Relaxed structures from a DFT study of the CsCl-type RuAl(110) / 7.9 H atoms per nm² / CsCl-type RuAl(110) junction

They can include metastable forms and reference structures, such as a clean host or a free molecule. Learned potentials proposed many of the starting structures, and made any amorphous part.

The stack (Al50H5Ru50), relaxed in r2SCAN under constraints:
105
Lattice="7.3069 0 0 2.4356 8.6113 0 0 0 33" pbc="T T F"
Ru 3.653 0 6.5
Al 6.089 0.861 6.5
Ru 1.218 1.722 6.5
Al 3.653 2.583 6.5
Ru 6.089 3.445 6.5
Al 1.218 4.306 6.5
Ru 3.653 5.167 6.5
Al 6.089 6.028 6.5
Ru 8.525 6.889 6.5
Al 3.653 7.75 6.5
Ru 0 0 8.609
Al 2.436 0.861 8.609
Ru 4.871 1.722 8.609
Al 7.307 2.583 8.609
Ru 2.436 3.445 8.609
Al 4.871 4.306 8.609
Ru 7.307 5.167 8.609
Al 2.436 6.028 8.609
Ru 4.871 6.889 8.609
Al 7.307 7.75 8.609
Ru 3.652 0.001 10.716
Al 6.089 0.861 10.712
Ru 1.224 1.72 10.706
Al 3.658 2.582 10.719
Ru 6.091 3.442 10.703
Al 1.229 4.3 10.687
Ru 3.654 5.171 10.703
Al 6.085 6.031 10.708
Ru 8.518 6.892 10.706
Al 3.646 7.757 10.705
Ru 7.3 0.002 12.833
Al 2.422 0.869 12.845
Ru 4.878 1.707 12.84
Al 7.327 2.558 12.81
Ru 2.431 3.461 12.82
Al 4.868 4.302 12.793
Ru 7.33 5.136 12.782
Al 2.415 6.051 12.812
Ru 4.849 6.904 12.811
Al 7.313 7.743 12.842
Al 6.164 6.028 14.74
Al 3.575 2.52 14.869
Ru 6.101 3.424 14.89
Ru 3.644 5.199 14.896
Ru 3.655 0.007 14.978
Al 6.096 0.816 14.985
Ru 1.193 1.736 14.997
Al 8.523 4.308 14.961
Ru 8.534 6.878 14.997
Al 3.625 7.799 14.962
H 5.009 2.941 16.07
H 3.536 4.023 16.091
H 6.199 4.626 16.066
H 4.732 5.705 16.07
H 5.997 7.349 16.071
Ru 0.017 0.013 17.141
Al 2.418 0.904 17.144
Ru 4.856 1.705 17.172
Al 7.308 2.564 17.174
Ru 2.408 3.456 17.175
Ru 7.314 5.182 17.178
Al 2.406 6.065 17.174
Ru 4.845 6.916 17.223
Al 7.398 7.767 17.217
Al 4.869 4.31 17.473
Ru 3.647 0.015 19.28
Al 6.1 0.854 19.293
Ru 1.222 1.742 19.294
Al 3.648 2.595 19.312
Al 8.52 4.315 19.313
Al 6.092 6.039 19.326
Ru 8.521 6.888 19.316
Al 3.631 7.79 19.319
Ru 6.118 3.424 19.358
Ru 3.618 5.212 19.354
Ru 7.299 0.012 21.429
Al 2.434 0.87 21.416
Ru 4.869 1.73 21.424
Al 7.321 2.581 21.444
Ru 2.436 3.456 21.429
Al 4.866 4.316 21.432
Ru 7.299 5.173 21.431
Ru 4.864 6.9 21.429
Al 7.294 7.763 21.416
Al 2.417 6.046 21.45
Ru 3.649 0.01 23.527
Al 6.084 0.871 23.527
Ru 1.213 1.732 23.527
Al 3.649 2.593 23.527
Ru 6.084 3.454 23.527
Al 8.52 4.316 23.527
Ru 3.649 5.177 23.527
Al 6.084 6.038 23.527
Ru 8.52 6.899 23.527
Al 3.649 7.76 23.527
Ru 7.302 0.01 25.636
Al 2.431 0.871 25.636
Ru 4.867 1.732 25.636
Al 7.302 2.593 25.636
Ru 2.431 3.454 25.636
Al 4.867 4.316 25.636
Ru 7.302 5.177 25.636
Al 2.431 6.038 25.636
Ru 4.867 6.899 25.636
Al 7.302 7.76 25.636

The stack (Al50H5Ru50), relaxed in r2SCAN under constraints:
105
Lattice="7.3069 0 0 2.4356 8.6113 0 0 0 33" pbc="T T F"
Ru 3.653 0 6.5
Al 6.089 0.861 6.5
Ru 1.218 1.722 6.5
Al 3.653 2.583 6.5
Ru 6.089 3.445 6.5
Al 1.218 4.306 6.5
Ru 3.653 5.167 6.5
Al 6.089 6.028 6.5
Ru 8.525 6.889 6.5
Al 3.653 7.75 6.5
Ru 0 0 8.609
Al 2.436 0.861 8.609
Ru 4.871 1.722 8.609
Al 7.307 2.583 8.609
Ru 2.436 3.445 8.609
Al 4.871 4.306 8.609
Ru 7.307 5.167 8.609
Al 2.436 6.028 8.609
Ru 4.871 6.889 8.609
Al 7.307 7.75 8.609
Al 6.108 0.851 10.69
Ru 1.22 1.723 10.704
Al 3.646 2.589 10.696
Ru 6.084 3.447 10.707
Al 8.508 4.317 10.696
Ru 3.648 5.168 10.714
Al 6.083 6.032 10.724
Ru 8.527 6.889 10.713
Al 3.667 7.743 10.711
Ru 6.096 8.609 10.708
Al 2.441 0.853 12.807
Ru 4.891 1.705 12.763
Al 7.297 2.586 12.812
Ru 2.399 3.463 12.789
Al 4.867 4.315 12.825
Ru 7.298 5.164 12.842
Al 7.311 7.729 12.837
Ru 2.457 8.6 12.816
Al 2.427 6.032 12.852
Ru 4.867 6.888 12.862
Al 3.67 2.59 14.679
Al 6.043 0.758 14.821
Ru 1.202 1.727 14.919
Ru 6.123 3.481 14.957
Al 8.523 4.34 14.964
Ru 3.664 5.17 14.978
Al 6.091 6.032 15.003
Ru 8.521 6.88 14.996
Al 3.637 7.734 14.993
Ru 6.058 8.592 14.966
H 5.347 2.284 15.779
H 3.785 1.199 16.097
H 7.34 1.276 16.06
H 2.292 2.269 16.067
H 3.602 3.879 16.056
Ru 7.331 5.189 17.14
Al 2.437 6.064 17.147
Ru 4.865 6.896 17.139
Ru 7.27 0.009 17.159
Ru 2.434 3.473 17.224
Al 4.956 4.375 17.246
Al 7.298 7.729 17.153
Al 2.374 0.782 17.303
Ru 4.867 1.727 17.282
Al 7.299 2.689 17.282
Ru 3.667 0 19.317
Al 6.108 0.861 19.335
Ru 1.21 1.748 19.323
Al 3.633 2.603 19.346
Ru 6.071 3.461 19.342
Al 8.504 4.342 19.322
Ru 3.643 5.187 19.298
Al 6.091 6.043 19.277
Ru 8.525 6.909 19.287
Al 3.652 7.761 19.294
Ru 0.004 0.012 21.429
Al 2.435 0.876 21.423
Ru 4.867 1.736 21.432
Al 7.302 2.599 21.435
Ru 2.426 3.465 21.433
Al 4.855 4.328 21.429
Ru 7.296 5.187 21.425
Al 2.428 6.046 21.416
Ru 4.869 6.905 21.419
Al 7.312 7.761 21.425
Ru 3.649 0.016 23.524
Al 6.084 0.878 23.524
Ru 1.213 1.739 23.524
Al 3.649 2.6 23.524
Ru 6.084 3.461 23.524
Al 8.52 4.322 23.524
Ru 3.649 5.183 23.524
Al 6.084 6.044 23.524
Ru 8.52 6.905 23.524
Al 3.649 7.767 23.524
Ru 7.302 0.016 25.633
Al 2.431 0.878 25.633
Ru 4.866 1.739 25.633
Al 7.302 2.6 25.633
Ru 2.431 3.461 25.633
Al 4.866 4.322 25.633
Ru 7.302 5.183 25.633
Al 2.431 6.044 25.633
Ru 4.866 6.905 25.633
Al 7.302 7.767 25.633

The stack (Al50H5Ru50), relaxed in r2SCAN under constraints:
105
Lattice="7.3069 0 0 2.4356 8.6113 0 0 0 33" pbc="T T F"
Ru 3.653 0 6.5
Al 6.089 0.861 6.5
Ru 1.218 1.722 6.5
Al 3.653 2.583 6.5
Ru 6.089 3.445 6.5
Al 1.218 4.306 6.5
Ru 3.653 5.167 6.5
Al 6.089 6.028 6.5
Ru 8.525 6.889 6.5
Al 3.653 7.75 6.5
Ru 0 0 8.609
Al 2.436 0.861 8.609
Ru 4.871 1.722 8.609
Al 7.307 2.583 8.609
Ru 2.436 3.445 8.609
Al 4.871 4.306 8.609
Ru 7.307 5.167 8.609
Al 2.436 6.028 8.609
Ru 4.871 6.889 8.609
Al 7.307 7.75 8.609
Al 6.096 0.857 10.703
Ru 1.218 1.722 10.702
Al 3.647 2.588 10.703
Ru 6.085 3.446 10.703
Al 8.515 4.312 10.705
Ru 3.65 5.168 10.71
Al 6.089 6.028 10.719
Ru 8.528 6.888 10.71
Al 3.663 7.744 10.705
Ru 6.093 8.61 10.703
Al 2.45 0.858 12.802
Ru 4.871 1.722 12.796
Al 7.292 2.586 12.802
Ru 2.412 3.455 12.811
Al 4.868 4.314 12.817
Ru 7.305 5.163 12.842
Al 2.436 6.028 12.845
Ru 4.874 6.892 12.841
Al 7.31 7.741 12.817
Ru 2.458 8.602 12.811
Al 6.038 0.77 14.823
Al 3.703 2.674 14.823
Ru 1.218 1.723 14.884
Ru 6.12 3.471 14.944
Ru 6.058 8.585 14.943
Al 1.231 4.336 14.973
Ru 3.668 5.168 14.958
Al 6.089 6.027 14.991
Ru 8.509 6.886 14.957
Al 3.641 7.722 14.969
H 3.786 1.206 16.049
H 7.452 1.203 16.06
H 5.941 2.241 16.05
H 2.282 2.253 16.065
Al 2.454 6.052 16.993
Al 4.886 4.335 17.115
Ru 7.317 5.174 17.125
Ru 4.866 6.879 17.122
Al 7.291 7.72 17.119
Ru 4.865 1.72 17.221
Ru 2.464 3.474 17.17
Ru 9.707 8.586 17.163
Al 2.383 0.762 17.283
Al 7.352 2.678 17.288
H 2.174 5.659 18.774
Al 6.095 0.869 19.309
Ru 1.209 1.699 19.314
Al 3.621 2.562 19.314
Ru 6.032 3.449 19.294
Al 8.447 4.233 19.333
Ru 3.681 5.137 19.278
Al 6.093 6.023 19.254
Ru 8.498 6.918 19.278
Al 3.668 7.735 19.285
Ru 6.114 8.588 19.295
Al 2.436 0.846 21.412
Ru 4.863 1.713 21.417
Al 7.289 2.578 21.412
Ru 2.423 3.435 21.418
Al 4.858 4.296 21.427
Ru 7.294 5.162 21.412
Al 2.427 6.019 21.411
Ru 4.865 6.878 21.405
Al 7.299 7.739 21.424
Ru 2.433 8.601 21.411
Al 6.081 0.854 23.511
Ru 1.21 1.715 23.511
Al 3.646 2.576 23.511
Ru 6.081 3.437 23.511
Al 8.517 4.298 23.511
Ru 3.646 5.159 23.511
Al 6.081 6.02 23.511
Ru 8.517 6.882 23.511
Al 3.646 7.743 23.511
Ru 6.081 8.604 23.511
Al 2.428 0.854 25.62
Ru 4.864 1.715 25.62
Al 7.299 2.576 25.62
Ru 2.428 3.437 25.62
Al 4.864 4.298 25.62
Ru 7.299 5.159 25.62
Al 2.428 6.02 25.62
Ru 4.864 6.882 25.62
Al 7.299 7.743 25.62
Ru 9.735 8.604 25.62

The stack (Al50H5Ru50), relaxed in r2SCAN under constraints:
105
Lattice="7.3069 0 0 2.4356 8.6113 0 0 0 33" pbc="T T F"
Ru 3.653 0 6.5
Al 6.089 0.861 6.5
Ru 1.218 1.722 6.5
Al 3.653 2.583 6.5
Ru 6.089 3.445 6.5
Al 1.218 4.306 6.5
Ru 3.653 5.167 6.5
Al 6.089 6.028 6.5
Ru 8.525 6.889 6.5
Al 3.653 7.75 6.5
Ru 0 0 8.609
Al 2.436 0.861 8.609
Ru 4.871 1.722 8.609
Al 7.307 2.583 8.609
Ru 2.436 3.445 8.609
Al 4.871 4.306 8.609
Ru 7.307 5.167 8.609
Al 2.436 6.028 8.609
Ru 4.871 6.889 8.609
Al 7.307 7.75 8.609
Ru 3.652 0.002 10.713
Al 6.092 0.859 10.713
Ru 1.223 1.721 10.705
Al 3.657 2.583 10.717
Ru 6.092 3.441 10.703
Al 1.223 4.303 10.696
Ru 3.655 5.17 10.699
Al 6.088 6.03 10.712
Ru 8.518 6.892 10.701
Al 3.645 7.757 10.705
Al 2.425 0.869 12.84
Ru 4.885 1.71 12.832
Al 7.331 2.56 12.811
Ru 2.431 3.458 12.82
Al 4.868 4.303 12.791
Ru 7.319 5.147 12.805
Al 2.417 6.041 12.79
Ru 4.85 6.907 12.811
Al 7.309 7.746 12.828
Ru 9.739 8.608 12.839
Al 6.095 6.028 14.78
Al 3.586 2.517 14.864
Ru 6.101 3.422 14.889
Ru 3.627 5.193 14.89
Ru 3.633 0.014 14.992
Al 6.108 0.829 14.981
Ru 1.208 1.729 14.998
Al 1.214 4.291 14.962
Ru 8.568 6.858 14.986
Al 3.654 7.797 14.983
H 7.076 7.394 15.523
H 5.016 2.945 16.078
H 3.544 4.016 16.086
H 6.223 4.613 16.077
H 4.718 5.694 16.074
Ru 0.01 0.008 17.14
Al 2.431 0.884 17.142
Ru 4.867 1.706 17.175
Al 7.322 2.56 17.173
Ru 2.423 3.45 17.175
Ru 7.337 5.181 17.179
Al 2.44 6.069 17.187
Ru 4.894 6.926 17.18
Al 7.351 7.769 17.287
Al 4.883 4.319 17.475
Ru 3.65 0.021 19.302
Al 6.111 0.853 19.296
Ru 1.236 1.735 19.291
Al 3.662 2.596 19.312
Al 1.228 4.309 19.312
Al 6.102 6.042 19.318
Ru 8.54 6.883 19.325
Al 3.652 7.777 19.289
Ru 6.133 3.424 19.355
Ru 3.631 5.207 19.357
Ru 0.009 0.009 21.424
Al 2.445 0.874 21.423
Ru 4.886 1.732 21.424
Al 7.337 2.58 21.441
Ru 2.451 3.456 21.428
Al 4.883 4.316 21.432
Ru 7.313 5.173 21.429
Ru 4.879 6.901 21.425
Al 7.311 7.763 21.42
Al 2.434 6.045 21.454
Ru 3.664 0.01 23.527
Al 6.1 0.871 23.527
Ru 1.228 1.732 23.527
Al 3.664 2.593 23.527
Ru 6.1 3.454 23.527
Al 1.228 4.315 23.527
Ru 3.664 5.176 23.527
Al 6.1 6.038 23.527
Ru 8.535 6.899 23.527
Al 3.664 7.76 23.527
Ru 0.011 0.01 25.636
Al 2.446 0.871 25.636
Ru 4.882 1.732 25.636
Al 7.317 2.593 25.636
Ru 2.446 3.454 25.636
Al 4.882 4.315 25.636
Ru 7.318 5.176 25.636
Al 2.446 6.038 25.636
Ru 4.882 6.899 25.636
Al 7.318 7.76 25.636

The stack (Al50H5Ru50), relaxed in r2SCAN under constraints:
105
Lattice="7.3069 0 0 2.4356 8.6113 0 0 0 33" pbc="T T F"
Ru 3.653 0 6.5
Al 6.089 0.861 6.5
Ru 1.218 1.722 6.5
Al 3.653 2.583 6.5
Ru 6.089 3.445 6.5
Al 1.218 4.306 6.5
Ru 3.653 5.167 6.5
Al 6.089 6.028 6.5
Ru 8.525 6.889 6.5
Al 3.653 7.75 6.5
Ru 0 0 8.609
Al 2.436 0.861 8.609
Ru 4.871 1.722 8.609
Al 7.307 2.583 8.609
Ru 2.436 3.445 8.609
Al 4.871 4.306 8.609
Ru 7.307 5.167 8.609
Al 2.436 6.028 8.609
Ru 4.871 6.889 8.609
Al 7.307 7.75 8.609
Al 6.077 0.868 10.699
Ru 1.216 1.726 10.723
Al 3.652 2.581 10.721
Ru 6.091 3.438 10.713
Al 1.219 4.303 10.708
Ru 3.666 5.163 10.704
Al 6.112 6.009 10.676
Ru 8.52 6.901 10.697
Al 3.642 7.76 10.685
Ru 6.081 8.61 10.72
Al 2.363 5.958 12.723
Ru 7.282 0.047 12.841
Ru 4.879 1.707 12.842
Ru 2.43 3.447 12.849
Al 4.875 4.259 12.831
Ru 7.289 5.171 12.834
Ru 4.908 6.833 12.767
Al 7.327 7.755 12.834
Al 2.442 0.898 12.851
Al 7.298 2.614 12.857
H 3.446 7.45 13.302
H 5.204 7.438 14.304
H 2.689 6.397 14.554
Ru 3.672 0.03 15.028
Al 6.101 0.903 14.992
Ru 1.212 1.806 14.989
Al 3.643 2.571 14.965
Ru 6.066 3.448 15.001
Al 8.488 4.333 14.991
Ru 3.66 5.099 14.96
Al 6.194 5.947 14.997
Ru 8.496 6.942 15.007
Al 3.565 8.012 15.167
H 4.461 6.387 15.664
Ru 4.841 1.724 17.083
Al 7.311 2.626 17.127
Ru 2.434 3.488 17.118
Ru 7.298 5.191 17.149
Ru 7.261 0.054 17.196
Al 2.403 0.921 17.154
Al 4.872 4.326 17.154
Al 2.404 6.062 17.174
Ru 4.867 6.942 17.178
Al 7.298 7.764 17.167
H 5.228 2.283 18.606
Ru 3.632 0.04 19.267
Al 6.098 0.819 19.332
Ru 1.179 1.753 19.272
Al 3.543 2.642 19.29
Ru 6.104 3.513 19.302
Al 1.228 4.332 19.256
Ru 3.647 5.205 19.27
Al 6.083 6.075 19.276
Ru 8.512 6.903 19.283
Al 3.635 7.785 19.284
Ru 7.302 0.026 21.41
Al 2.421 0.898 21.386
Ru 4.85 1.759 21.388
Al 7.292 2.609 21.402
Ru 2.413 3.485 21.404
Al 4.848 4.343 21.397
Ru 7.291 5.193 21.385
Al 2.423 6.059 21.393
Ru 4.859 6.926 21.391
Al 7.291 7.782 21.39
Ru 3.641 0.038 23.491
Al 6.077 0.899 23.491
Ru 1.206 1.761 23.491
Al 3.641 2.622 23.491
Ru 6.077 3.483 23.491
Al 8.513 4.344 23.491
Ru 3.641 5.205 23.491
Al 6.077 6.066 23.491
Ru 8.513 6.927 23.491
Al 3.641 7.788 23.491
Ru 7.295 0.038 25.6
Al 2.423 0.899 25.6
Ru 4.859 1.761 25.6
Al 7.295 2.622 25.6
Ru 2.423 3.483 25.6
Al 4.859 4.344 25.6
Ru 7.295 5.205 25.6
Al 2.423 6.066 25.6
Ru 4.859 6.927 25.6
Al 7.295 7.788 25.6

The stack (Al50H5Ru50), relaxed in r2SCAN under constraints:
105
Lattice="7.3069 0 0 2.4356 8.6113 0 0 0 33" pbc="T T F"
Ru 3.653 0 6.5
Al 6.089 0.861 6.5
Ru 1.218 1.722 6.5
Al 3.653 2.583 6.5
Ru 6.089 3.445 6.5
Al 1.218 4.306 6.5
Ru 3.653 5.167 6.5
Al 6.089 6.028 6.5
Ru 8.525 6.889 6.5
Al 3.653 7.75 6.5
Ru 0 0 8.609
Al 2.436 0.861 8.609
Ru 4.871 1.722 8.609
Al 7.307 2.583 8.609
Ru 2.436 3.445 8.609
Al 4.871 4.306 8.609
Ru 7.307 5.167 8.609
Al 2.436 6.028 8.609
Ru 4.871 6.889 8.609
Al 7.307 7.75 8.609
Al 6.102 0.854 10.71
Ru 1.225 1.721 10.705
Al 3.671 2.573 10.689
Ru 6.091 3.447 10.704
Al 8.516 4.312 10.698
Ru 3.649 5.169 10.706
Al 6.075 6.037 10.704
Ru 8.519 6.891 10.712
Al 3.648 7.753 10.723
Ru 6.091 8.61 10.711
Al 2.443 0.844 12.83
Ru 4.895 1.718 12.811
Al 7.319 2.58 12.799
Ru 2.461 3.433 12.762
Al 4.869 4.318 12.815
Ru 7.281 5.186 12.803
Al 2.429 6.04 12.819
Ru 4.862 6.892 12.84
Al 7.296 7.758 12.849
Ru 7.303 0.001 12.859
Al 1.277 4.307 14.714
Al 3.604 2.492 14.814
Ru 1.185 1.7 14.947
Ru 6.113 3.406 14.935
Al 6.063 0.85 14.985
Ru 3.623 5.202 14.985
Al 6.074 6.068 14.956
Ru 8.529 6.903 14.974
Al 3.654 7.754 15.001
Ru 6.077 8.609 14.996
H 4.645 3.991 15.465
H 1.352 2.934 16.045
H 7.175 4.032 16.06
H 8.462 5.626 16.061
H 3.842 2.922 16.654
Ru 7.292 0.024 17.133
Ru 4.876 1.725 17.143
Ru 4.894 6.929 17.137
Al 7.303 7.797 17.146
Al 2.416 0.86 17.155
Ru 2.397 3.531 17.211
Ru 7.3 5.218 17.228
Al 2.523 6.113 17.233
Al 7.242 2.53 17.285
Al 4.885 4.424 17.31
Ru 3.644 0.037 19.286
Al 6.085 0.881 19.296
Ru 1.222 1.742 19.308
Al 3.65 2.605 19.315
Ru 6.075 3.478 19.325
Al 8.503 4.336 19.337
Ru 3.628 5.2 19.339
Al 6.062 6.08 19.324
Ru 8.51 6.921 19.291
Al 3.647 7.783 19.272
Ru 7.298 0.032 21.414
Al 2.432 0.89 21.417
Ru 4.865 1.753 21.419
Al 7.301 2.612 21.42
Ru 2.426 3.475 21.425
Al 4.86 4.339 21.43
Ru 7.292 5.201 21.426
Al 2.413 6.068 21.425
Ru 4.854 6.927 21.42
Al 7.295 7.784 21.409
Ru 3.643 0.034 23.517
Al 6.078 0.895 23.517
Ru 1.207 1.756 23.517
Al 3.643 2.617 23.517
Ru 6.078 3.478 23.517
Al 8.514 4.339 23.517
Ru 3.643 5.2 23.517
Al 6.078 6.061 23.517
Ru 8.514 6.923 23.517
Al 3.643 7.784 23.517
Ru 7.296 0.034 25.627
Al 2.425 0.895 25.627
Ru 4.86 1.756 25.627
Al 7.296 2.617 25.627
Ru 2.425 3.478 25.627
Al 4.86 4.339 25.627
Ru 7.296 5.2 25.627
Al 2.425 6.061 25.627
Ru 4.86 6.923 25.627
Al 7.296 7.784 25.627

The stack (Al50H5Ru50), relaxed in r2SCAN under constraints:
105
Lattice="7.3069 0 0 2.4356 8.6113 0 0 0 33" pbc="T T F"
Ru 3.653 0 6.5
Al 6.089 0.861 6.5
Ru 1.218 1.722 6.5
Al 3.653 2.583 6.5
Ru 6.089 3.445 6.5
Al 1.218 4.306 6.5
Ru 3.653 5.167 6.5
Al 6.089 6.028 6.5
Ru 8.525 6.889 6.5
Al 3.653 7.75 6.5
Ru 0 0 8.609
Al 2.436 0.861 8.609
Ru 4.871 1.722 8.609
Al 7.307 2.583 8.609
Ru 2.436 3.445 8.609
Al 4.871 4.306 8.609
Ru 7.307 5.167 8.609
Al 2.436 6.028 8.609
Ru 4.871 6.889 8.609
Al 7.307 7.75 8.609
Ru 3.656 0 10.707
Al 6.097 0.859 10.706
Ru 1.219 1.725 10.705
Al 3.652 2.589 10.706
Ru 6.091 3.446 10.709
Al 1.221 4.307 10.698
Ru 3.657 5.169 10.705
Al 6.091 6.03 10.713
Ru 8.524 6.89 10.706
Al 3.651 7.756 10.707
Al 2.421 0.852 12.812
Ru 4.866 1.713 12.799
Al 7.304 2.563 12.825
Ru 2.42 3.445 12.816
Al 4.864 4.296 12.82
Ru 7.315 5.145 12.814
Al 2.43 6.019 12.813
Ru 4.855 6.887 12.816
Al 7.297 7.732 12.825
Ru 9.736 8.597 12.831
Al 3.616 2.536 14.837
Al 6.045 5.952 14.831
Ru 3.652 0.019 14.943
Al 6.019 0.833 14.885
Ru 8.563 6.906 14.945
Ru 1.232 1.735 14.956
Ru 6.143 3.407 14.98
Al 1.225 4.298 14.96
Ru 3.609 5.204 14.979
Al 3.661 7.762 14.96
H 4.67 4.017 15.453
H 7.446 6.365 16.042
H 7.387 1.231 16.057
H 5.966 7.407 16.059
H 3.872 2.896 16.663
Ru 4.923 1.703 17.135
Ru 2.396 3.48 17.141
Al 2.447 0.878 17.162
Al 7.307 2.646 17.235
Ru 7.313 5.158 17.175
Al 2.446 6.029 17.159
Ru 4.854 6.889 17.173
Ru 2.447 8.592 17.16
Al 4.923 4.382 17.284
Al 7.365 7.818 17.277
Ru 3.658 0.03 19.301
Al 6.113 0.879 19.296
Ru 1.239 1.738 19.289
Al 3.665 2.605 19.286
Ru 6.1 3.462 19.319
Al 1.234 4.324 19.306
Ru 3.659 5.192 19.304
Al 6.108 6.057 19.297
Ru 8.553 6.901 19.301
Al 3.669 7.774 19.301
Ru 0.006 0.009 21.412
Al 2.439 0.871 21.412
Ru 4.878 1.731 21.407
Al 7.319 2.587 21.41
Ru 2.444 3.451 21.41
Al 4.873 4.316 21.413
Ru 7.312 5.176 21.412
Al 2.442 6.036 21.417
Ru 4.88 6.899 21.411
Al 7.314 7.758 21.404
Ru 3.661 0.01 23.508
Al 6.097 0.871 23.508
Ru 1.226 1.732 23.508
Al 3.661 2.594 23.508
Ru 6.097 3.455 23.508
Al 1.226 4.316 23.508
Ru 3.661 5.177 23.508
Al 6.097 6.038 23.508
Ru 8.533 6.899 23.508
Al 3.661 7.76 23.508
Ru 0.008 0.01 25.617
Al 2.444 0.871 25.617
Ru 4.879 1.732 25.617
Al 7.315 2.594 25.617
Ru 2.444 3.455 25.617
Al 4.879 4.316 25.617
Ru 7.315 5.177 25.617
Al 2.444 6.038 25.617
Ru 4.879 6.899 25.617
Al 7.315 7.76 25.617

The stack (Al50H5Ru50), relaxed in r2SCAN under constraints:
105
Lattice="7.3069 0 0 2.4356 8.6113 0 0 0 33" pbc="T T F"
Ru 3.653 0 6.5
Al 6.089 0.861 6.5
Ru 1.218 1.722 6.5
Al 3.653 2.583 6.5
Ru 6.089 3.445 6.5
Al 1.218 4.306 6.5
Ru 3.653 5.167 6.5
Al 6.089 6.028 6.5
Ru 8.525 6.889 6.5
Al 3.653 7.75 6.5
Ru 0 0 8.609
Al 2.436 0.861 8.609
Ru 4.871 1.722 8.609
Al 7.307 2.583 8.609
Ru 2.436 3.445 8.609
Al 4.871 4.306 8.609
Ru 7.307 5.167 8.609
Al 2.436 6.028 8.609
Ru 4.871 6.889 8.609
Al 7.307 7.75 8.609
Al 6.083 0.861 10.704
Ru 1.215 1.719 10.706
Al 3.651 2.578 10.698
Ru 6.088 3.444 10.708
Al 1.218 4.3 10.705
Ru 3.651 5.162 10.707
Al 6.08 6.029 10.703
Ru 8.522 6.888 10.708
Al 3.657 7.741 10.707
Ru 6.088 8.608 10.708
Ru 0.009 0.012 12.799
Al 2.445 0.872 12.815
Ru 4.868 1.744 12.813
Al 7.32 2.604 12.819
Ru 2.459 3.449 12.813
Al 4.88 4.326 12.823
Ru 7.314 5.186 12.798
Al 2.456 6.041 12.818
Ru 4.884 6.9 12.835
Al 7.315 7.77 12.828
Al 6.131 0.933 14.834
Al 1.262 4.362 14.833
Ru 1.215 1.705 14.943
Ru 6.059 3.434 14.945
Al 6.165 6.013 14.917
Ru 8.522 6.871 14.943
Al 3.604 7.801 14.915
Al 3.654 2.574 14.952
Ru 3.644 5.135 14.959
Ru 6.054 8.586 14.951
H 4.505 6.367 15.667
H 4.723 0.541 16.052
H 1.36 2.914 16.074
H 7.166 3.973 16.057
H 8.659 8.089 16.064
Ru 0.031 0.015 17.166
Al 2.439 0.869 17.16
Ru 4.873 1.762 17.168
Ru 2.472 3.47 17.169
Al 4.882 4.324 17.16
Ru 7.324 5.197 17.168
Al 2.435 6.022 17.156
Ru 4.877 6.916 17.184
Al 7.262 2.52 17.278
Al 7.26 7.702 17.279
Ru 3.635 0.006 19.3
Al 6.078 0.847 19.29
Ru 1.221 1.708 19.298
Al 3.644 2.581 19.299
Ru 6.073 3.445 19.297
Al 8.518 4.291 19.283
Ru 3.644 5.163 19.277
Al 6.083 6.02 19.3
Ru 8.532 6.871 19.295
Al 3.645 7.744 19.297
Ru 0.002 0.009 21.405
Al 2.44 0.871 21.413
Ru 4.876 1.73 21.405
Al 7.31 2.593 21.4
Ru 2.437 3.454 21.404
Al 4.871 4.319 21.402
Ru 7.313 5.174 21.404
Al 2.445 6.034 21.405
Ru 4.877 6.898 21.406
Al 7.312 7.758 21.398
Ru 3.656 0.006 23.5
Al 6.092 0.868 23.5
Ru 1.22 1.729 23.5
Al 3.656 2.59 23.5
Ru 6.092 3.451 23.5
Al 1.22 4.312 23.5
Ru 3.656 5.173 23.5
Al 6.092 6.034 23.5
Ru 8.527 6.895 23.5
Al 3.656 7.757 23.5
Ru 0.003 0.006 25.609
Al 2.438 0.868 25.609
Ru 4.874 1.729 25.609
Al 7.31 2.59 25.609
Ru 2.438 3.451 25.609
Al 4.874 4.312 25.609
Ru 7.31 5.173 25.609
Al 2.438 6.034 25.609
Ru 4.874 6.895 25.609
Al 7.31 7.757 25.609
